Relaxed surfaces of GaS2Y3 (Immm)

Miller indices refer to the conventional cell with roughly a = 4.0 Å, b = 12.1 Å, c = 5.7 Å. A slab's termination, or an adsorbate's site, needn't be the most stable one. Unless it was free, the lattice is the bulk crystal's, which may come from another functional.

A (130) slab (5 Ga, 10 S and 15 Y atoms), relaxed in r2SCAN:
30
Lattice="5.6816 0 0 -2.8408 8.4871 0 0 0 26.6815" pbc="T T F"
S 2.841 2.582 7.615
Ga 0 5.451 7.558
S 2.841 8.269 7.647
Y 0 2.564 7.759
Y 2.841 5.442 7.794
Y 0 8.315 7.853
Y 2.841 2.681 10.535
Y 0 5.539 10.52
S 2.841 5.533 10.522
S 0 8.341 10.526
Y 2.841 8.325 10.477
Ga 0 2.683 10.552
Ga 0 0 13.341
Y 2.841 0 13.341
S 0 5.65 13.311
Y 2.841 5.617 13.287
S 2.841 2.837 13.37
Y 0 2.87 13.394
Y 0 5.806 16.147
Ga 2.841 5.804 16.129
S 2.841 0.146 16.155
Y 0 0.162 16.204
Y 2.841 2.948 16.162
S 0 2.954 16.16
Y 2.841 0.172 18.828
Y 0 3.045 18.887
Y 2.841 5.923 18.922
S 0 0.218 19.035
Ga 2.841 3.036 19.123
S 0 5.905 19.066
